Relaxed structures: Be2CuGaSe4

In Be2CuGaSe4, one Cu atom in 4 was replaced by Mg, Co or Ag. All runs used one cell of 32 atoms, in which the atoms and the lattice relaxed.

Be2CuGaSe4 (I-42m), relaxed in r2SCAN (VASP):
{"group": "I-42m", "cell": {"a": 5.377, "c": 10.77}, "sites": [["Be", "4d", 0, 0.5, 0.25], ["Cu", "2a", 0, 0, 0], ["Ga", "2b", 0, 0, 0.5], ["Se", "8i", 0.2481, 0.2481, 0.1355]]}

Be2CuGaSe4 (I-42m), relaxed in PBEsol (VASP):
{"group": "I-42m", "cell": {"a": 5.346, "c": 10.713}, "sites": [["Be", "4d", 0, 0.5, 0.25], ["Cu", "2a", 0, 0, 0], ["Ga", "2b", 0, 0, 0.5], ["Se", "8i", 0.2464, 0.2464, 0.136]]}

Mg substituting for Cu in Be2CuGaSe4 (I-42m), 1 in 4, relaxed in r2SCAN (VASP):
{"group": "I-4m2", "cell": {"a": 7.642, "c": 21.895}, "sites": [["Be", "16j", 0.2446, 0.2481, 0.6278], ["Cu", "2b", 0, 0, 0.5], ["Cu", "2c", 0, 0.5, 0.25], ["Cu", "2d", 0, 0.5, 0.75], ["Ga", "4e", 0, 0, 0.2487], ["Ga", "4f", 0, 0.5, 0.5029], ["Mg", "2a", 0, 0, 0], ["Se", "8i", 0, 0.2406, 0.5701], ["Se", "8i", 0, 0.2517, 0.3157], ["Se", "8i", 0, 0.2545, 0.8172], ["Se", "8i", 0, 0.2552, 0.0727]]}

Mg substituting for Cu in Be2CuGaSe4 (I-42m), 1 in 4, relaxed in PBEsol (VASP):
{"group": "I-4m2", "cell": {"a": 7.602, "c": 21.772}, "sites": [["Be", "16j", 0.2446, 0.2479, 0.6277], ["Cu", "2b", 0, 0, 0.5], ["Cu", "2c", 0, 0.5, 0.25], ["Cu", "2d", 0, 0.5, 0.75], ["Ga", "4e", 0, 0, 0.2484], ["Ga", "4f", 0, 0.5, 0.5031], ["Mg", "2a", 0, 0, 0], ["Se", "8i", 0, 0.2395, 0.5698], ["Se", "8i", 0, 0.2533, 0.316], ["Se", "8i", 0, 0.2565, 0.0731], ["Se", "8i", 0, 0.2569, 0.8179]]}

Co substituting for Cu in Be2CuGaSe4 (I-42m), 1 in 4, spin-polarized, relaxed in r2SCAN (VASP):
{"group": "I-4m2", "cell": {"a": 7.588, "c": 21.63}, "sites": [["Be", "16j", 0.2493, 0.2505, 0.8747], ["Co", "2a", 0, 0, 0], ["Cu", "2b", 0, 0, 0.5], ["Cu", "2c", 0, 0.5, 0.25], ["Cu", "2d", 0, 0.5, 0.75], ["Ga", "4e", 0, 0, 0.2502], ["Ga", "4f", 0, 0.5, 0.0001], ["Se", "8i", 0, 0.2463, 0.0682], ["Se", "8i", 0, 0.2481, 0.5679], ["Se", "8i", 0, 0.252, 0.8175], ["Se", "8i", 0, 0.2522, 0.3178]]}

Co substituting for Cu in Be2CuGaSe4 (I-42m), 1 in 4, spin-polarized, relaxed in PBEsol (VASP):
{"group": "I-4m2", "cell": {"a": 7.545, "c": 21.463}, "sites": [["Be", "16j", 0.2488, 0.2504, 0.875], ["Co", "2a", 0, 0, 0], ["Cu", "2b", 0, 0, 0.5], ["Cu", "2c", 0, 0.5, 0.25], ["Cu", "2d", 0, 0.5, 0.75], ["Ga", "4e", 0, 0, 0.2506], ["Ga", "4f", 0, 0.5, 0.0003], ["Se", "8i", 0, 0.2419, 0.0675], ["Se", "8i", 0, 0.2465, 0.568], ["Se", "8i", 0, 0.2534, 0.8177], ["Se", "8i", 0, 0.2545, 0.3185]]}

Ag substituting for Cu in Be2CuGaSe4 (I-42m), 1 in 4, relaxed in r2SCAN (VASP):
{"group": "I-4m2", "cell": {"a": 7.646, "c": 21.667}, "sites": [["Ag", "2a", 0, 0, 0], ["Be", "16j", 0.247, 0.2477, 0.6263], ["Cu", "2b", 0, 0, 0.5], ["Cu", "2c", 0, 0.5, 0.25], ["Cu", "2d", 0, 0.5, 0.75], ["Ga", "4e", 0, 0, 0.248], ["Ga", "4f", 0, 0.5, 0.0004], ["Se", "8i", 0, 0.2481, 0.5674], ["Se", "8i", 0, 0.2485, 0.3159], ["Se", "8i", 0, 0.2535, 0.8182], ["Se", "8i", 0, 0.2612, 0.0728]]}

Ag substituting for Cu in Be2CuGaSe4 (I-42m), 1 in 4, relaxed in PBEsol (VASP):
{"group": "I-4m2", "cell": {"a": 7.599, "c": 21.552}, "sites": [["Ag", "2a", 0, 0, 0], ["Be", "16j", 0.2468, 0.2478, 0.6263], ["Cu", "2b", 0, 0, 0.5], ["Cu", "2c", 0, 0.5, 0.25], ["Cu", "2d", 0, 0.5, 0.75], ["Ga", "4e", 0, 0, 0.2479], ["Ga", "4f", 0, 0.5, 0.0003], ["Se", "8i", 0, 0.2462, 0.5676], ["Se", "8i", 0, 0.2502, 0.3161], ["Se", "8i", 0, 0.2552, 0.8184], ["Se", "8i", 0, 0.2594, 0.0729]]}
